Relaxed surfaces of CuIn3As2Se2 (P-4m2)

Miller indices refer to the conventional cell with roughly a = 4.2 Å, c = 11.8 Å. A slab's termination, or an adsorbate's site, needn't be the most stable one. Unless it was free, the lattice is the bulk crystal's, which may come from another functional.

A (100) slab (6 As, 3 Cu, 9 In and 6 Se atoms), relaxed in r2SCAN with the first 8 atoms held:
24
Lattice="4.2402 0 0 0 11.8041 0 0 0 24.9404" pbc="T T F"
Se 0 1.219 11.41
In 2.12 2.797 11.41
As 0 7.46 11.41
In 2.12 9.007 11.41
Cu 0 0 13.53
As 2.12 4.344 13.53
In 0 5.902 13.53
Se 2.12 10.585 13.53
As 0 7.338 6.865
Se 0 1.058 6.961
In 2.12 8.621 7.646
In 2.12 2.355 7.684
Cu 0 0.116 9.226
In 0 5.999 9.17
As 2.12 4.384 9.273
Se 2.12 10.623 9.302
Se 0 1.323 15.551
As 0 7.475 15.638
In 2.12 9.044 15.729
In 2.12 2.891 15.798
Cu 0 11.348 17.147
In 0 5.505 17.358
Se 2.12 10.556 17.776
As 2.12 4.194 18.104

A (113) slab (10 As, 5 Cu, 15 In and 10 Se atoms), relaxed in r2SCAN with the first 15 atoms held:
40
Lattice="5.9965 0 0 2.9983 14.8405 0 0 0 26.0091" pbc="T T F"
Cu 2.998 7.572 10.995
Se 4.497 5.693 11.449
In 2.998 3.53 11.685
As 4.497 1.391 11.94
In 5.997 14.083 12.187
As 7.496 11.935 12.435
In 5.997 9.796 12.69
Se 7.496 7.633 12.926
Cu 5.997 5.754 13.38
Se 1.499 3.876 13.833
In 5.997 1.713 14.07
As 4.497 14.414 14.324
In 2.998 12.266 14.572
As 4.497 10.118 14.82
In 2.998 7.979 15.075
As 4.68 1.096 7.317
As 3.764 5.815 7.446
In 3.293 3.256 7.928
Se 7.583 11.581 8.033
In 6.382 13.924 8.286
Se 2.07 7.03 8.773
In 5.865 5.489 9.176
Cu 6.06 10.369 9.173
As 1.331 3.299 9.607
In 5.9 1.142 9.715
As 4.461 13.858 10.015
In 3.005 11.674 10.3
Se 4.468 9.464 10.505
Se 4.429 5.771 15.268
Cu 2.859 3.961 15.901
Se 4.488 2.093 16.169
In 6.161 14.691 16.433
As 7.64 12.514 16.8
In 6.436 6.06 16.936
In 6.098 10.339 16.932
As 1.689 8.285 17.417
Cu 0.48 1.941 17.484
Se 1.554 3.99 17.883
In 4.075 12.317 18.059
Se 1.581 0.086 18.478

A (201) slab (10 As, 5 Cu, 15 In and 10 Se atoms), relaxed in r2SCAN with the first 16 atoms held:
40
Lattice="4.2402 0 0 0 23.9859 0 0 0 24.558" pbc="T T F"
As 0 18.586 10.36
In 2.12 20.109 10.634
Se 2.12 9.669 10.912
Cu 0 10.869 11.128
Se 0 0.075 11.343
In 2.12 1.628 11.622
As 2.12 15.144 11.896
In 0 16.678 12.171
As 0 6.219 12.447
In 2.12 7.741 12.72
Se 2.12 21.287 12.999
Cu 0 22.487 13.215
Se 0 11.694 13.43
In 2.12 13.246 13.709
As 2.12 2.776 13.982
In 0 4.31 14.258
Se 0 0.614 7.176
As 2.12 15.715 7.432
In 2.12 1.914 7.823
As 0 6.879 7.922
In 0 16.875 8.369
Se 2.12 21.893 8.799
In 2.12 8.004 8.925
Cu 0 22.955 9.06
Se 0 12.41 9.279
In 2.12 13.984 9.466
As 2.12 3.578 9.81
In 0 5.168 9.945
As 0 17.812 14.546
Cu 0 9.785 14.754
In 2.12 19.331 14.847
In 2.12 0.412 15.058
Se 2.12 8.849 15.168
Se 0 23.094 15.732
In 0 15.517 15.808
In 2.12 6.51 16.347
As 2.12 14.079 16.253
As 0 5.116 16.818
Cu 0 21.023 16.907
Se 2.12 20.214 17.284

A (112) slab (8 As, 4 Cu, 12 In and 8 Se atoms), relaxed in r2SCAN with the first 14 atoms held:
32
Lattice="5.9965 0 0 0 13.2399 0 0 0 26.4389" pbc="T T F"
In 0 2.546 11.25
Cu 2.998 9.166 11.25
As 1.499 0.478 11.88
Se 4.497 7.4 12.034
In 0 11.659 12.516
In 2.998 5.315 12.656
Se 1.499 9.574 13.138
As 4.497 3.257 13.292
In 2.998 1.188 13.923
Cu 0 7.808 13.923
As 4.497 12.36 14.553
Se 1.499 6.042 14.707
In 2.998 10.301 15.189
In 0 3.957 15.329
Se 2.034 11.99 7.796
In 0.093 0.114 8.5
As 4.495 1.974 9.049
Cu 0.522 10.72 9.182
Se 1.637 8.629 9.297
In 3.19 13.127 9.991
As 1.722 4.448 10.469
In 0.472 6.708 10.476
Se 4.554 10.905 10.468
Se 4.658 8.432 15.87
As 1.473 1.839 15.997
Cu 3.472 6.43 15.982
In 0.073 12.896 16.624
Se 4.522 4.772 17.347
As 1.289 10.618 17.305
In 3.501 2.419 17.523
In 3.026 12.135 18.257
As 4.793 0.584 18.874

A (213) slab (12 As, 6 Cu, 18 In and 12 Se atoms), relaxed in r2SCAN with the first 18 atoms held:
48
Lattice="9.4813 0 0 -1.8963 13.1034 0 0 0 24.2729" pbc="T T F"
As 0 12.895 10.27
In -0.948 7.871 10.586
As 6.637 9.676 10.769
Cu 5.689 4.94 10.947
In 2.844 2.009 11.307
Se 3.793 6.449 11.271
Se 0.948 3.841 11.476
In 7.585 11.903 11.801
As 7.585 0.615 11.978
In 4.741 8.694 12.295
As 2.844 10.499 12.477
Cu 1.896 5.763 12.655
In 8.533 2.832 13.015
Se 0 7.273 12.98
Se 6.637 4.665 13.184
In 3.793 12.726 13.509
As 3.793 1.438 13.686
In 0.948 9.517 14.003
As 4.497 7.867 7.146
Se 1.77 5.016 7.733
In 1.647 1.472 7.877
Se 8.472 2.176 7.97
As 3.641 11.985 8.217
Cu 3.498 3.805 8.515
In 5.449 5.947 8.541
In 5.125 9.914 8.622
In 2.456 7.297 8.81
As 0.603 9.057 8.882
Cu 0.144 3.911 9.139
In 6.861 0.795 9.41
Se 7.759 5.53 9.666
Se 4.965 2.826 9.952
In 1.879 11.069 10.012
As -1.002 11.302 14.303
Cu 7.767 6.352 14.472
In 1.579 0.649 14.746
Se 5.749 8.248 14.74
Se 2.964 5.458 14.829
In 4.86 3.579 14.862
In 6.159 10.765 15.344
Cu 3.584 7.705 15.388
As 0.218 2.68 15.458
In 0.587 5.973 15.834
As 4.361 12.407 16.157
In 7.517 1.596 16.287
Se 1.583 8.462 16.338
Se 7.587 5.677 16.804
As 6.181 3.708 17.176

A (113) slab (20 As, 10 Cu, 30 In and 20 Se atoms), relaxed in r2SCAN:
80
Lattice="5.9965 0 0 0 29.6811 0 0 0 26.264" pbc="T T F"
Se 1.526 27.632 7.421
Se 4.412 13.069 7.593
As 4.616 8.758 7.759
As 1.625 23.469 7.783
As 4.699 4.474 8.191
As 1.684 19.198 8.248
Cu 5.934 28.916 8.324
In 3.374 10.983 8.368
In 0.315 25.597 8.427
In 3.37 6.706 8.697
In 0.362 21.388 8.721
Se 1.452 14.896 9.129
In 3.347 2.585 9.262
In 0.374 17.223 9.304
Se 4.166 0.077 9.43
Cu 5.854 13.06 9.445
Cu 2.62 27.729 9.54
In 5.904 9.023 10.051
Se 1.376 11.189 10.07
In 2.893 23.741 10.097
Se 4.335 25.985 10.068
As 1.435 6.878 10.435
As 4.442 21.652 10.454
In 5.92 4.734 10.56
In 2.9 19.511 10.605
As 1.395 2.562 10.98
As 4.404 17.377 10.995
In 2.943 15.171 11.247
In 5.969 0.354 11.394
Se 4.467 13.059 11.53
Se 1.385 27.848 11.613
Cu 2.924 11.215 11.95
Cu 5.882 25.92 11.978
Se 4.458 9.333 12.304
Se 1.468 24.111 12.32
In 2.962 7.205 12.565
In 5.938 21.96 12.612
As 4.446 5.013 12.759
As 1.485 19.842 12.835
In 2.929 2.877 13.132
In 5.925 17.718 13.132
As 1.485 15.594 13.429
As 4.446 0.742 13.505
In 5.938 13.476 13.652
In 2.962 28.231 13.699
Se 1.468 11.325 13.944
Se 4.458 26.102 13.96
Cu 5.882 9.515 14.286
Cu 2.924 24.22 14.314
Se 1.385 7.587 14.651
Se 4.467 22.377 14.734
In 5.969 5.401 14.87
In 2.943 20.264 15.017
As 1.395 3.193 15.284
As 4.404 18.059 15.269
In 5.92 1.02 15.704
In 2.9 15.925 15.659
As 4.442 13.784 15.81
As 1.435 28.558 15.829
Se 4.335 9.45 16.196
In 2.893 11.694 16.167
Se 1.376 24.246 16.194
In 5.904 26.412 16.213
Cu 2.62 7.706 16.724
Se 4.166 5.678 16.834
Cu 5.854 22.376 16.819
In 3.347 3.17 17.002
In 0.374 18.213 16.96
Se 1.452 20.54 17.135
In 0.362 14.047 17.543
In 3.37 28.729 17.567
In 0.315 9.839 17.837
Cu 5.934 6.52 17.94
In 3.374 24.452 17.896
As 1.684 16.237 18.016
As 4.699 1.28 18.073
As 1.625 11.966 18.481
As 4.616 26.678 18.505
Se 4.412 22.367 18.671
Se 1.526 7.803 18.843

A (113) slab (10 As, 5 Cu, 15 In and 10 Se atoms), relaxed in r2SCAN with the first 14 atoms held:
40
Lattice="5.9965 0 0 2.9983 14.8405 0 0 0 25.8104" pbc="T T F"
As 1.499 2.546 10.995
In 5.997 0.407 11.25
Se 4.497 13.084 11.486
Cu 2.998 11.206 11.94
Se 4.497 9.328 12.393
In 2.998 7.164 12.629
As 4.497 5.025 12.884
In 2.998 2.877 13.132
As 4.497 0.729 13.38
In 5.997 13.431 13.635
Se 7.496 11.267 13.871
Cu 5.997 9.389 14.324
Se 7.496 7.511 14.778
In 5.997 5.347 15.014
Se 4.607 12.8 7.306
As 4.729 8.679 7.817
Cu 3.022 14.11 8.178
As 4.814 4.49 8.253
In 3.396 10.814 8.396
In 3.41 6.654 8.743
In 3.387 2.612 9.222
Se 4.239 0.11 9.26
Cu 5.72 12.913 9.416
Se 7.414 11.185 10.029
In 5.934 8.97 10.173
As 1.493 6.851 10.475
In 5.961 4.707 10.688
As 1.453 3.15 15.247
In 5.941 1.013 15.625
As 4.457 13.703 15.743
In 2.939 11.567 16.139
Se 4.416 9.397 16.189
Cu 2.925 7.523 16.834
In 3.426 3.313 16.955
Se 4.491 5.644 17.124
In 6.397 13.917 17.478
In 6.432 9.629 17.877
As 4.702 1.295 17.962
As 7.655 11.864 18.428
Se 7.413 7.499 18.627

A (312) slab (16 As, 8 Cu, 24 In and 16 Se atoms), relaxed in r2SCAN with the first 24 atoms held:
64
Lattice="13.2399 0 0 -5.4318 12.2591 0 0 0 24.5645" pbc="T T F"
Cu 9.166 5.528 10.473
In -0.17 11.657 10.473
As -0.88 9.143 10.782
Se 8.758 3.147 10.857
In 1.135 0.503 11.093
In 5.315 6.755 11.161
Se 8.216 10.24 11.397
As 4.614 4.244 11.472
Cu 10.524 1.73 11.781
In 1.188 7.859 11.781
As 0.478 5.345 12.089
Se 4.684 11.608 12.164
In -2.938 8.964 12.4
In 6.673 2.957 12.469
Se 9.574 6.442 12.704
As 5.972 0.446 12.78
In 2.546 4.061 13.088
Cu 6.45 10.191 13.088
As 1.836 1.547 13.397
Se 6.042 7.81 13.472
In -1.58 5.166 13.708
In 2.599 11.418 13.776
Se 10.932 2.644 14.012
As 1.899 8.907 14.087
As 5.892 3.177 7.236
Se -3.785 9.222 7.346
In -4.167 11.969 7.431
As 1.782 4.317 7.784
In 5.885 5.672 7.876
Se 5.849 10.437 8.101
In 3.187 6.428 8.236
As 1.748 11.672 8.64
Cu 12.143 0.176 8.7
Se -2.316 5.46 8.787
In -2.166 8.01 8.822
In 7.427 1.963 8.893
In 3.832 3.084 9.04
Cu 7.778 9.377 9.098
As 3.146 0.559 9.381
In -0.025 4.439 9.646
Se 7.417 6.941 9.602
In 3.887 10.719 9.791
Se 12.324 1.912 10.184
As 3.245 8.136 10.207
In 3.897 0.371 14.505
Cu 7.984 6.802 14.523
As -2.153 10 14.755
Se 7.347 3.844 14.9
In 4.029 7.752 15.129
In -0.084 1.559 15.158
Cu 8.933 2.089 15.181
Se 6.887 11.287 15.228
As 3.309 5.245 15.359
In -0.278 8.216 15.359
In 8.734 9.551 15.756
In 4.995 3.355 15.959
Se 3.202 12.254 16.15
As -1.134 5.967 16.272
Cu 4.909 10.646 16.373
In 1.082 4.588 16.505
Se 7.892 7.428 16.761
As 3.687 1.369 17.024
Se 5.049 8.592 17.315
As 1.339 2.138 17.392

A (313) slab (18 As, 9 Cu, 27 In and 18 Se atoms), relaxed in r2SCAN with the first 27 atoms held:
72
Lattice="12.5425 0 0 -1.4334 13.3318 0 0 0 25.637" pbc="T T F"
Se 7.095 9.529 10.852
In 6.327 0.68 10.978
As 3.438 11.833 11.113
In 2.688 2.986 11.245
As 1.221 0.806 11.377
In 11.591 5.292 11.513
Se 10.106 3.11 11.638
Cu 8.242 7.629 11.88
Se 7.095 5.483 12.121
In 4.893 9.966 12.247
As 3.438 7.787 12.382
In 1.254 12.272 12.514
As -0.212 10.092 12.646
In 11.591 1.246 12.782
Se 8.673 12.396 12.907
Cu 8.242 3.583 13.149
Se 7.095 1.437 13.39
In 4.893 5.921 13.516
As 3.438 3.741 13.652
In 1.254 8.226 13.783
As -0.212 6.046 13.915
In 10.157 10.532 14.051
Se 8.673 8.35 14.177
Cu 6.809 12.869 14.418
Se 5.661 10.723 14.659
In 4.893 1.875 14.785
As 2.004 13.027 14.921
As 4.967 10.57 7.123
As 1.097 12.683 7.231
In 11.97 4.572 7.747
Se 11.575 1.837 7.757
Se 8.306 4.1 8.085
In 3.789 1.209 8.237
As 4.636 6.332 8.292
As 1.246 8.764 8.488
In 6.602 11.776 8.588
In 5.615 8.61 8.715
In 2.667 10.96 8.661
In 0.475 0.038 8.913
Cu 9.728 5.674 8.873
Se 10.127 11.163 9.073
Cu 9.897 2.713 9.213
In 6.416 4.982 9.598
Se 8.672 0.553 9.79
As 4.964 2.663 9.911
In 2.59 6.993 9.93
As 1.181 4.759 9.998
In -0.702 9.399 10.095
Se 10.178 7.272 10.461
Cu 8.329 11.708 10.588
As -0.09 1.962 15.22
In 1.28 4.287 15.154
Se 8.644 4.391 15.454
In 10.282 6.562 15.475
Cu 6.99 9.062 15.827
In -0.402 12.991 15.918
In 10 2.248 15.988
Se 5.527 6.706 15.991
In 3.495 11.217 16.061
As 2.008 9.089 16.213
Cu 6.437 4.545 16.328
As 10.519 11.146 16.694
Se 8.488 0.325 16.771
In 3.043 6.783 16.844
In -0.45 9.097 17.1
Se 5.223 2.749 17.195
Cu 6.221 0.709 17.536
As 1.114 5.248 17.684
In 6.911 11.116 17.696
As 11.584 6.654 17.858
Se 8.014 8.941 17.974
Se 4.486 11.888 18.385
